Relaxed structures from a DFT study of interstitial H near the interface of Al2O3 on 4H-SiC(0001)

They can include metastable forms and reference structures, such as a clean host or a free molecule. Learned potentials proposed many of the starting structures, and made any amorphous part.

A periodic cell (Al50C75H5O81Si75, net moment 1 μB), relaxed in r2SCAN:
286
Lattice="11.0974 0 0 -0.4268 11.0892 0 0.2194 0.2714 24.2736" pbc="T T T"
C 8.168 0.784 0.119
C 10.317 3.066 0.218
C 7.305 3.733 0.209
C 4.272 4.424 0.169
C 6.476 6.642 0.218
C 0.428 8.193 0.202
C 5.576 9.615 0.173
C 0.047 0.077 0.288
C 5.165 1.503 0.31
C 3.421 7.499 0.272
C 8.669 8.9 0.255
C 2.578 10.463 0.278
C 2.203 2.321 0.371
C 1.283 5.222 0.372
C 9.451 5.965 0.423
Si 6.475 0.252 0.8
Si 8.597 2.507 0.789
Si 5.598 3.256 0.838
Si 4.731 6.175 0.759
Si 6.883 8.387 0.783
Si 0.449 1.827 0.88
Si 7.721 5.436 0.899
Si 1.694 7.002 0.861
Si 3.914 9.194 0.894
Si 0.863 9.884 0.877
Si 8.99 10.669 0.852
Si 3.482 1.058 0.977
Si 2.628 4.04 0.995
Si 10.696 4.727 1.049
Si 9.905 7.686 0.984
C 6.461 0.285 2.721
C 8.592 2.51 2.723
C 5.594 3.257 2.746
C 4.729 6.213 2.699
C 6.902 8.428 2.704
C 3.464 1.046 2.822
C 0.483 1.792 2.775
C 2.61 4.01 2.84
C 7.725 5.46 2.786
C 1.742 6.955 2.769
C 9.874 7.695 2.839
C 3.883 9.192 2.769
C 0.904 9.915 2.768
C 9.015 10.656 2.751
C 10.71 4.729 2.88
Si 5.181 7.937 3.346
Si 1.748 0.547 3.415
Si 9.861 1.292 3.392
Si 6.884 2.017 3.363
Si 3.905 2.777 3.432
Si 8.988 4.223 3.431
Si 6.011 4.984 3.386
Si 3.039 5.746 3.404
Si 8.153 7.193 3.404
Si 2.177 8.682 3.4
Si 10.291 9.43 3.415
Si 7.309 10.151 3.374
Si 4.336 10.898 3.41
Si 0.902 3.5 3.458
Si 0.053 6.467 3.46
C 1.753 0.548 5.305
C 9.864 1.292 5.294
C 6.877 2.02 5.274
C 3.897 2.766 5.316
C 0.905 3.499 5.334
C 9.002 4.236 5.318
C 6.017 4.985 5.286
C 3.035 5.713 5.292
C 0.051 6.462 5.335
C 8.155 7.201 5.299
C 5.192 7.944 5.251
C 2.168 8.692 5.287
C 10.291 9.431 5.304
C 7.306 10.154 5.277
C 4.322 10.898 5.298
Si 6.455 0.295 5.914
Si 3.465 1.037 5.927
Si 0.474 1.775 5.938
Si 8.575 2.513 5.928
Si 5.608 3.261 5.92
Si 2.615 3.996 5.939
Si 10.715 4.733 5.947
Si 7.724 5.477 5.926
Si 4.745 6.224 5.926
Si 1.765 6.957 5.948
Si 9.863 7.701 5.93
Si 6.88 8.434 5.919
Si 3.893 9.164 5.924
Si 0.899 9.914 5.932
Si 9.007 10.656 5.92
H 3.482 7.457 6.582
C 6.448 0.294 7.801
C 3.463 1.043 7.811
C 0.479 1.773 7.822
C 8.571 2.515 7.818
C 5.612 3.263 7.809
C 2.616 3.999 7.826
C 10.716 4.73 7.83
C 7.737 5.483 7.809
C 4.764 6.205 7.834
C 1.74 6.942 7.847
C 9.861 7.705 7.809
C 6.87 8.433 7.811
C 3.894 9.194 7.838
C 0.908 9.902 7.819
C 9.006 10.657 7.807
Si 8.141 0.787 8.443
Si 5.177 1.535 8.429
Si 10.282 2.998 8.443
Si 9.44 5.983 8.45
Si 8.576 8.93 8.445
Si 10.721 11.13 8.44
Si 2.191 2.273 8.451
Si 7.312 3.774 8.46
Si 4.329 4.485 8.45
Si 1.326 5.216 8.468
Si 6.467 6.705 8.467
Si 3.465 7.447 8.461
Si 0.467 8.177 8.46
Si 5.602 9.664 8.469
Si 2.607 10.417 8.461
C 8.118 0.781 10.34
C 5.176 1.549 10.302
C 10.27 2.986 10.325
C 4.326 4.484 10.345
C 9.457 6 10.322
C 8.572 8.937 10.324
C 10.725 11.116 10.325
C 2.197 2.278 10.362
C 7.321 3.795 10.377
C 1.329 5.202 10.372
C 6.468 6.702 10.354
C 3.456 7.441 10.367
C 0.481 8.164 10.355
C 5.587 9.654 10.376
C 2.607 10.423 10.366
Si 0.474 1.761 10.911
Si 8.553 2.502 10.904
Si 5.62 3.265 10.931
Si 8.995 10.655 10.916
Si 6.405 0.295 10.988
Si 3.487 1.065 10.966
Si 2.623 4.001 10.957
Si 10.691 4.726 10.95
Si 7.788 5.538 11.044
Si 4.763 6.217 10.958
Si 1.75 6.918 10.975
Si 9.856 7.722 10.97
Si 6.874 8.422 11.01
Si 3.877 9.164 10.968
Si 0.904 9.883 10.961
H 0.504 1.714 12.386
H 4.732 6.185 12.45
O 10.588 4.672 12.534
O 6.182 0.352 12.62
O 3.63 1.155 12.643
O 8.431 2.443 12.566
O 5.606 3.196 12.604
O 2.77 4.017 12.639
O 1.829 6.871 12.64
O 9.746 7.899 12.624
O 6.911 8.285 12.609
O 3.754 9.258 12.622
O 0.885 9.688 12.607
O 9.071 10.739 12.551
O 8.011 5.696 12.678
Al 4.249 10.833 13.485
Al 4.007 2.906 13.57
Al 8.118 7.432 13.568
Al 9.35 4.128 13.662
Al 2.006 8.492 13.684
Al 10.168 9.445 13.698
Al 9.565 1.06 13.754
Al 6.903 2.365 13.757
Al 2.55 5.435 13.932
O 10.322 2.638 14.137
O 10.488 11.137 14.41
O 7.963 1.034 14.611
O 5.136 1.951 14.642
O 7.734 3.776 14.597
O 8.698 8.918 14.624
O 2.714 10.156 14.605
O 3.933 4.405 14.733
O 2.877 7.098 14.733
O 0.467 8.761 14.781
O 2.039 1.709 14.875
Al 1.101 11.082 14.872
O 1.262 4.571 14.962
Al 0.703 2.824 15.054
O 9.758 5.251 15.051
O 5.156 10.461 15.137
O 7.614 6.83 15.243
Al 7.934 5.145 15.732
Al 6.686 11.185 15.782
Al 0.132 5.51 15.98
Al 3.825 9.623 16.069
Al 8.144 8.391 16.226
Al 4.74 1.391 16.254
Al 4.441 4.411 16.419
Al 2.841 7.175 16.492
O 10.956 2.403 16.631
O 0.976 6.901 16.639
Al 0.371 8.628 16.607
O 0.589 10.693 16.614
O 6.232 4.396 16.759
O 4.532 8.01 16.824
O 6.399 1.388 16.897
O 2.313 8.895 16.854
O 7.365 10.019 16.903
O 3.473 11.132 17.027
O 4.053 2.791 17.138
O 9.701 8.466 17.154
O 8.882 5.07 17.318
O 3.253 5.546 17.269
Al 0.231 0.957 17.561
O 0.34 4.715 17.636
Al 6.848 2.957 17.691
Al 10.033 3.579 17.749
O 7.289 7.45 17.719
Al 1.92 10.458 17.855
O 8.527 2.63 18.085
Al 5.625 7.782 18.207
O 1.844 1.118 18.373
Al 1.873 5.183 18.41
Al 8.642 6.482 18.361
O 9.656 11.229 18.54
Al 3.279 2.131 18.581
O 0.578 9.076 18.615
Al 7.118 10.316 18.686
O 5.539 9.486 18.888
Al 9.897 9.081 18.979
O 10.63 2.621 19.229
O 2.377 3.572 19.203
Al 9.147 1.467 19.398
O 6.16 3.462 19.355
O 9.822 7.243 19.422
O 2.686 10.016 19.357
O 4.6 1.194 19.473
O 5.356 6.46 19.515
O 7.366 0.816 19.554
O 8.182 9.301 19.611
O 1.689 6.447 19.681
Al 4.303 10.475 19.671
O 8.132 5.51 19.765
Al 1.78 8.426 19.828
Al 6.472 5.117 19.942
Al 1.011 2.842 20.106
Al 5.922 2.047 20.45
O 3.386 8.139 20.593
Al 9.432 6.286 20.922
O 10.205 9.704 20.941
O 1.517 1.369 21.034
Al 4.422 6.896 21.059
O 9.617 1.165 21.197
O 0.675 4.183 21.182
Al 1.503 5.815 21.425
Al 8.517 9.186 21.406
O 4.515 10.333 21.434
Al 11.155 0.265 21.483
O 1.366 9.085 21.517
O 4.423 2.557 21.6
O 3.42 5.472 21.598
O 11.02 6.843 21.735
O 8.282 7.396 21.712
O 7.205 2.339 21.79
O 6.443 5.145 21.78
O 5.729 7.882 21.851
O 9.248 4.689 22.014
Al 3.025 9.334 22.035
O 7.271 10.362 21.965
Al 2.983 1.441 22.119
Al 8.261 0.944 22.379
Al 7.656 3.956 22.517
Al -0.005 8.52 22.527
Al 5.755 9.601 22.482
Al 3.937 4.064 22.611
Al 6.883 6.785 22.565
Al 10.843 4.198 22.731
O 2.751 10.96 23.027
O 0.385 0.357 23.137
O 3.515 8.037 23.116
O 9.369 9.148 23.113
O 2.599 2.817 23.169
O 1.227 5.253 23.216
H 5.359 1.766 23.49
H 9.723 6.284 23.609

A periodic cell (Al50C75H5O81Si75, charge +1), relaxed in r2SCAN:
286
Lattice="11.0974 0 0 -0.4268 11.0892 0 0.2194 0.2714 24.2736" pbc="T T T"
C 8.164 0.783 0.11
C 10.309 3.065 0.215
C 7.299 3.732 0.205
C 4.265 4.42 0.163
C 6.469 6.64 0.211
C 0.419 8.192 0.193
C 5.57 9.613 0.172
C 0.038 0.079 0.28
C 5.159 1.504 0.301
C 3.414 7.499 0.276
C 8.662 8.899 0.25
C 2.57 10.465 0.271
C 2.194 2.324 0.359
C 1.274 5.218 0.361
C 9.443 5.964 0.42
Si 4.725 6.168 0.742
Si 6.474 0.254 0.778
Si 8.591 2.507 0.78
Si 5.594 3.257 0.829
Si 1.682 6.997 0.841
Si 6.881 8.384 0.768
Si 8.982 10.669 0.842
Si 0.44 1.827 0.871
Si 7.715 5.434 0.891
Si 3.906 9.196 0.883
Si 0.851 9.884 0.857
Si 3.471 1.065 0.957
Si 2.621 4.041 0.986
Si 10.688 4.725 1.041
Si 9.898 7.683 0.976
C 6.465 0.29 2.704
C 8.587 2.51 2.72
C 5.589 3.256 2.744
C 4.721 6.202 2.687
C 6.903 8.426 2.693
C 9.007 10.657 2.747
C 3.453 1.056 2.804
C 0.477 1.792 2.77
C 2.603 4.013 2.837
C 7.718 5.459 2.784
C 1.73 6.944 2.754
C 9.869 7.693 2.836
C 3.876 9.193 2.786
C 0.889 9.918 2.754
C 10.703 4.727 2.876
Si 5.199 7.909 3.296
Si 2.132 8.667 3.349
Si 1.739 0.549 3.402
Si 9.855 1.292 3.387
Si 6.883 2.021 3.358
Si 3.899 2.784 3.424
Si 8.983 4.222 3.427
Si 6.007 4.98 3.381
Si 3.032 5.744 3.401
Si 8.15 7.188 3.401
Si 10.278 9.429 3.408
Si 7.305 10.151 3.363
Si 4.341 10.94 3.351
Si 0.896 3.499 3.453
Si 0.043 6.461 3.455
C 5.182 7.923 5.222
C 1.749 0.545 5.295
C 9.859 1.291 5.291
C 6.87 2.017 5.275
C 3.891 2.768 5.311
C 0.901 3.499 5.331
C 8.994 4.237 5.316
C 6.006 4.989 5.287
C 3.034 5.732 5.301
C 0.051 6.463 5.336
C 8.144 7.203 5.3
C 2.145 8.669 5.263
C 10.288 9.428 5.299
C 7.3 10.152 5.271
C 4.323 10.931 5.257
Si 3.869 9.188 5.449
Si 6.464 0.292 5.919
Si 3.448 1.048 5.922
Si 0.467 1.776 5.935
Si 8.572 2.514 5.929
Si 5.603 3.259 5.922
Si 2.608 3.999 5.939
Si 10.709 4.73 5.947
Si 7.717 5.477 5.93
Si 4.732 6.21 5.928
Si 9.858 7.7 5.931
Si 6.878 8.441 5.922
Si 0.889 9.919 5.928
Si 9.005 10.657 5.919
Si 1.758 6.941 5.952
H 4.266 8.827 7.046
C 6.442 0.283 7.807
C 3.467 1.032 7.802
C 0.479 1.767 7.817
C 8.569 2.513 7.816
C 5.608 3.261 7.809
C 2.615 3.995 7.823
C 10.714 4.728 7.828
C 7.729 5.482 7.812
C 4.742 6.224 7.824
C 1.765 6.945 7.839
C 9.863 7.699 7.808
C 6.86 8.433 7.817
C 0.911 9.892 7.809
C 9.005 10.651 7.805
C 3.912 9.145 8.039
Si 8.144 0.787 8.447
Si 5.178 1.534 8.437
Si 10.282 2.994 8.443
Si 8.58 8.924 8.45
Si 10.721 11.125 8.441
Si 2.189 2.269 8.45
Si 7.31 3.771 8.465
Si 4.327 4.484 8.451
Si 1.323 5.212 8.469
Si 9.436 5.978 8.453
Si 6.457 6.702 8.476
Si 0.471 8.166 8.463
Si 2.591 10.422 8.467
Si 3.451 7.39 8.552
Si 5.648 9.674 8.555
C 8.123 0.777 10.34
C 5.178 1.541 10.306
C 10.272 2.977 10.322
C 4.327 4.479 10.345
C 9.455 5.993 10.322
C 8.575 8.929 10.327
C 10.731 11.106 10.322
C 2.2 2.27 10.356
C 7.319 3.789 10.379
C 1.327 5.196 10.371
C 6.464 6.698 10.362
C 3.454 7.417 10.425
C 0.485 8.152 10.354
C 5.607 9.658 10.432
C 2.613 10.41 10.364
Si 0.476 1.753 10.911
Si 8.556 2.498 10.908
Si 5.618 3.258 10.941
Si 9 10.649 10.921
Si 6.417 0.306 11.015
Si 3.488 1.057 10.967
Si 2.622 3.993 10.96
Si 10.688 4.717 10.953
Si 7.788 5.53 11.05
Si 4.773 6.196 10.993
Si 1.739 6.903 11.005
Si 9.858 7.712 10.975
Si 6.886 8.412 11.035
Si 3.885 9.159 10.999
Si 0.907 9.87 10.966
H 0.511 1.708 12.384
O 10.58 4.66 12.534
H 4.761 6.146 12.483
O 6.194 0.394 12.645
O 3.621 1.145 12.638
O 8.43 2.435 12.564
O 5.593 3.187 12.609
O 2.763 4.011 12.638
O 9.751 7.888 12.625
O 6.919 8.268 12.628
O 3.768 9.273 12.641
O 0.892 9.669 12.606
O 9.072 10.731 12.553
O 8.012 5.685 12.679
O 1.806 6.856 12.663
Al 4.252 10.854 13.512
Al 3.986 2.892 13.584
Al 8.128 7.415 13.583
Al 6.898 2.334 13.748
Al 9.343 4.111 13.666
Al 1.994 8.484 13.708
Al 10.175 9.43 13.709
Al 9.571 1.045 13.765
Al 2.544 5.428 13.945
O 10.325 2.625 14.132
O 10.503 11.126 14.403
O 7.969 1.019 14.616
O 5.113 1.912 14.635
O 7.726 3.755 14.593
O 8.705 8.906 14.628
O 2.708 10.161 14.615
O 3.926 4.392 14.736
O 2.88 7.094 14.739
O 0.462 8.735 14.786
O 2.05 1.725 14.862
Al 1.112 11.099 14.883
O 1.255 4.571 14.965
Al 0.701 2.826 15.055
O 9.751 5.235 15.051
O 5.161 10.444 15.143
O 7.615 6.817 15.249
Al 7.922 5.127 15.732
Al 6.689 11.173 15.787
Al 0.122 5.507 15.983
Al 3.827 9.614 16.075
Al 8.143 8.381 16.229
Al 4.739 1.383 16.264
Al 4.44 4.407 16.422
Al 2.842 7.168 16.498
O 10.956 2.393 16.626
O 0.978 6.89 16.648
Al 0.373 8.617 16.613
O 0.592 10.697 16.615
O 6.233 4.39 16.754
O 4.531 8.003 16.826
O 6.401 1.382 16.894
O 2.311 8.889 16.856
O 7.367 10.009 16.907
O 3.476 11.123 17.034
O 4.056 2.786 17.14
O 9.701 8.457 17.154
O 8.876 5.057 17.318
O 3.254 5.54 17.27
Al 0.231 0.955 17.57
O 0.333 4.706 17.636
Al 6.85 2.95 17.686
Al 10.03 3.568 17.744
O 7.291 7.443 17.721
Al 1.919 10.454 17.858
O 8.527 2.616 18.082
Al 5.627 7.775 18.203
O 1.846 1.115 18.378
Al 1.867 5.181 18.403
Al 8.643 6.471 18.358
O 9.657 11.214 18.544
Al 3.279 2.131 18.582
O 0.575 9.074 18.614
Al 7.114 10.307 18.687
O 5.537 9.477 18.889
Al 9.892 9.075 18.972
O 10.633 2.603 19.219
O 2.377 3.571 19.202
O 6.161 3.454 19.35
Al 9.145 1.456 19.393
O 9.819 7.237 19.42
O 2.684 10.008 19.359
O 4.597 1.19 19.473
O 5.355 6.45 19.505
O 7.361 0.808 19.557
O 8.181 9.296 19.614
O 1.685 6.443 19.676
Al 4.301 10.472 19.663
O 8.132 5.503 19.766
Al 1.776 8.419 19.823
Al 6.471 5.108 19.933
Al 1.01 2.835 20.098
Al 5.925 2.038 20.441
O 3.378 8.129 20.598
Al 9.429 6.281 20.918
O 1.514 1.364 21.031
Al 4.421 6.884 21.038
O 10.203 9.691 20.953
O 9.614 1.157 21.193
O 0.668 4.176 21.174
Al 1.497 5.81 21.415
Al 8.509 9.179 21.403
O 4.509 10.331 21.43
Al 11.153 0.259 21.475
O 1.363 9.085 21.514
O 4.422 2.555 21.597
O 3.414 5.473 21.596
O 11.016 6.838 21.733
O 8.28 7.391 21.714
O 7.2 2.333 21.788
O 6.436 5.137 21.776
O 5.719 7.871 21.846
O 9.243 4.683 22.015
Al 3.022 9.333 22.023
O 7.263 10.352 21.969
Al 2.983 1.441 22.107
Al 8.256 0.937 22.366
Al 7.651 3.95 22.509
Al -0.017 8.521 22.507
Al 5.744 9.59 22.473
Al 3.935 4.062 22.598
Al 6.876 6.776 22.554
Al 10.837 4.189 22.72
O 2.749 10.961 23.026
O 0.377 0.363 23.132
O 3.52 8.061 23.128
O 9.361 9.148 23.115
O 2.594 2.816 23.161
O 1.219 5.242 23.21
H 5.355 1.774 23.48
H 9.716 6.281 23.606

A periodic cell (Al50C75H5O81Si75, charge +1), relaxed in r2SCAN:
286
Lattice="11.0974 0 0 -0.4268 11.0892 0 0.2194 0.2714 24.2736" pbc="T T T"
C 8.171 0.78 0.11
C 10.316 3.062 0.214
C 7.305 3.728 0.205
C 4.271 4.417 0.163
C 6.475 6.637 0.211
C 0.427 8.189 0.194
C 8.67 8.896 0.249
C 5.577 9.61 0.17
C 0.046 0.075 0.281
C 5.165 1.5 0.302
C 3.42 7.496 0.273
C 2.577 10.461 0.272
C 2.201 2.32 0.361
C 1.281 5.215 0.362
C 9.45 5.961 0.42
Si 4.731 6.165 0.742
Si 6.481 0.251 0.779
Si 8.598 2.504 0.779
Si 5.6 3.253 0.829
Si 1.69 6.994 0.843
Si 6.888 8.381 0.766
Si 8.991 10.666 0.842
Si 0.448 1.824 0.872
Si 7.721 5.43 0.89
Si 3.915 9.193 0.881
Si 0.86 9.881 0.86
Si 3.479 1.061 0.96
Si 2.628 4.037 0.987
Si 10.695 4.721 1.041
Si 9.906 7.681 0.975
C 6.472 0.287 2.704
C 8.595 2.507 2.718
C 5.595 3.252 2.743
C 4.729 6.199 2.687
C 6.911 8.422 2.692
C 9.017 10.653 2.746
C 3.461 1.051 2.808
C 0.485 1.788 2.771
C 2.611 4.009 2.839
C 7.725 5.454 2.782
C 1.74 6.942 2.756
C 9.878 7.69 2.835
C 3.888 9.189 2.78
C 0.901 9.914 2.757
C 10.711 4.724 2.876
Si 5.207 7.906 3.297
Si 1.747 0.545 3.405
Si 9.863 1.289 3.386
Si 6.891 2.019 3.355
Si 3.906 2.778 3.427
Si 8.99 4.219 3.426
Si 6.014 4.976 3.381
Si 3.04 5.74 3.402
Si 8.16 7.184 3.397
Si 2.151 8.666 3.353
Si 10.29 9.425 3.409
Si 7.314 10.147 3.36
Si 4.349 10.931 3.354
Si 0.903 3.496 3.454
Si 0.052 6.459 3.453
C 5.203 7.91 5.227
C 1.755 0.542 5.3
C 9.865 1.288 5.29
C 6.879 2.018 5.269
C 3.896 2.759 5.316
C 0.907 3.496 5.332
C 9.002 4.234 5.315
C 6.012 4.984 5.287
C 3.041 5.726 5.302
C 0.059 6.46 5.335
C 8.158 7.196 5.294
C 2.175 8.669 5.264
C 10.301 9.424 5.302
C 7.308 10.148 5.267
C 4.335 10.924 5.261
Si 3.931 9.174 5.491
Si 6.474 0.297 5.908
Si 3.452 1.038 5.932
Si 0.472 1.772 5.938
Si 8.578 2.511 5.927
Si 5.608 3.255 5.922
Si 2.613 3.994 5.94
Si 10.714 4.727 5.947
Si 7.724 5.472 5.926
Si 4.739 6.205 5.93
Si 1.765 6.937 5.948
Si 9.867 7.696 5.931
Si 6.894 8.431 5.913
Si 0.902 9.917 5.933
Si 9.013 10.653 5.917
H 3.321 9.01 7.057
C 6.435 0.285 7.791
C 3.459 1.028 7.817
C 0.476 1.766 7.822
C 8.566 2.509 7.815
C 5.607 3.258 7.809
C 2.613 3.994 7.825
C 10.712 4.726 7.828
C 7.729 5.479 7.807
C 4.74 6.219 7.823
C 1.763 6.945 7.838
C 9.862 7.698 7.807
C 6.861 8.424 7.798
C 0.912 9.895 7.823
C 9 10.649 7.801
C 3.846 9.154 8.016
Si 8.136 0.781 8.443
Si 5.171 1.533 8.437
Si 10.277 2.992 8.445
Si 8.574 8.924 8.444
Si 10.712 11.125 8.444
Si 2.185 2.272 8.458
Si 7.309 3.768 8.463
Si 4.325 4.481 8.453
Si 1.321 5.211 8.469
Si 9.434 5.977 8.451
Si 6.455 6.696 8.467
Si 0.468 8.168 8.469
Si 5.614 9.659 8.462
Si 2.566 10.445 8.544
Si 3.451 7.384 8.551
C 8.106 0.772 10.335
C 5.166 1.541 10.306
C 10.262 2.977 10.325
C 4.322 4.477 10.346
C 9.449 5.993 10.32
C 8.562 8.93 10.319
C 10.716 11.107 10.326
C 2.19 2.274 10.366
C 7.315 3.788 10.375
C 1.319 5.196 10.371
C 6.457 6.693 10.35
C 3.446 7.412 10.421
C 0.476 8.155 10.361
C 5.57 9.642 10.361
C 2.588 10.428 10.418
Si 0.465 1.754 10.915
Si 8.543 2.494 10.909
Si 5.617 3.256 10.937
Si 8.983 10.649 10.92
Si 6.394 0.284 10.988
Si 3.479 1.07 10.993
Si 2.616 3.997 10.964
Si 10.68 4.718 10.951
Si 7.781 5.532 11.045
Si 4.768 6.194 10.99
Si 1.73 6.902 11.005
Si 9.845 7.713 10.974
Si 6.864 8.413 11.005
Si 3.868 9.153 10.992
Si 0.884 9.874 10.986
H 0.5 1.705 12.389
O 10.578 4.669 12.533
H 4.763 6.147 12.479
O 6.168 0.325 12.613
O 8.42 2.435 12.566
O 5.602 3.192 12.605
O 2.766 4.016 12.64
O 9.732 7.894 12.623
O 6.896 8.285 12.602
O 3.761 9.248 12.637
O 0.862 9.666 12.624
O 9.062 10.736 12.551
O 3.628 1.162 12.662
O 7.996 5.699 12.673
O 1.797 6.855 12.664
Al 4.244 10.822 13.495
Al 4.003 2.906 13.584
Al 8.102 7.433 13.57
Al 9.352 4.125 13.674
Al 1.976 8.475 13.717
Al 10.163 9.433 13.711
Al 9.561 1.052 13.76
Al 6.902 2.373 13.771
Al 2.539 5.429 13.948
O 10.32 2.632 14.133
O 10.489 11.13 14.408
O 7.956 1.032 14.611
O 5.146 1.96 14.648
O 7.737 3.779 14.598
O 8.683 8.919 14.621
O 2.697 10.149 14.608
O 3.928 4.404 14.736
O 2.867 7.093 14.742
O 0.445 8.73 14.796
O 2.041 1.718 14.876
Al 1.099 11.096 14.886
O 1.253 4.569 14.969
Al 0.697 2.824 15.06
O 9.755 5.253 15.053
O 5.144 10.466 15.142
O 7.605 6.827 15.242
Al 7.927 5.146 15.738
Al 6.684 11.18 15.784
Al 0.125 5.51 15.99
Al 3.817 9.621 16.075
Al 8.137 8.387 16.226
Al 4.743 1.386 16.256
Al 4.443 4.409 16.422
Al 2.841 7.171 16.501
O 10.947 2.396 16.628
Al 0.367 8.617 16.621
O 0.584 10.695 16.618
O 0.979 6.891 16.66
O 6.236 4.394 16.756
O 4.529 8.01 16.822
O 6.401 1.382 16.901
O 2.307 8.893 16.858
O 7.361 10.014 16.903
O 3.466 11.131 17.029
O 4.058 2.788 17.137
O 9.694 8.456 17.155
O 8.881 5.067 17.32
O 3.257 5.543 17.271
Al 0.225 0.958 17.57
O 0.336 4.705 17.64
Al 6.848 2.953 17.689
Al 10.029 3.573 17.749
O 7.287 7.445 17.717
Al 1.914 10.458 17.858
O 8.525 2.624 18.088
Al 5.625 7.779 18.201
O 1.841 1.118 18.378
Al 1.87 5.181 18.405
Al 8.645 6.483 18.36
O 9.652 11.216 18.543
Al 3.28 2.129 18.576
O 0.572 9.075 18.615
Al 7.113 10.311 18.685
O 5.535 9.481 18.887
Al 9.89 9.082 18.976
O 10.634 2.603 19.221
O 2.38 3.571 19.2
Al 9.144 1.459 19.396
O 6.16 3.456 19.352
O 9.822 7.244 19.424
O 2.682 10.011 19.358
O 4.597 1.191 19.471
O 5.356 6.453 19.505
O 7.361 0.81 19.559
O 8.177 9.297 19.613
O 1.687 6.444 19.678
Al 4.3 10.474 19.663
O 8.133 5.51 19.765
Al 1.776 8.42 19.823
Al 6.473 5.111 19.933
Al 1.014 2.833 20.096
Al 5.925 2.039 20.442
O 3.379 8.131 20.597
Al 9.432 6.283 20.919
O 10.203 9.696 20.946
O 1.518 1.363 21.031
Al 4.422 6.886 21.038
O 9.617 1.159 21.195
O 0.674 4.175 21.174
Al 1.501 5.808 21.416
Al 8.513 9.18 21.402
O 4.511 10.33 21.43
Al 11.156 0.26 21.476
O 1.364 9.086 21.514
O 4.426 2.553 21.598
O 3.418 5.472 21.596
O 11.021 6.837 21.734
O 8.283 7.392 21.715
O 7.204 2.333 21.788
O 6.44 5.138 21.776
O 5.722 7.872 21.846
O 9.248 4.683 22.014
Al 3.024 9.332 22.024
O 7.268 10.353 21.969
Al 2.986 1.439 22.108
Al 8.26 0.938 22.367
Al 7.655 3.95 22.508
Al -0.01 8.519 22.511
Al 5.749 9.591 22.471
Al 3.939 4.061 22.598
Al 6.879 6.776 22.554
Al 10.843 4.187 22.72
O 2.755 10.959 23.026
O 0.386 0.359 23.132
O 3.521 8.056 23.125
O 9.369 9.148 23.113
O 2.599 2.814 23.163
O 1.226 5.241 23.211
H 5.358 1.769 23.481
H 9.723 6.279 23.606
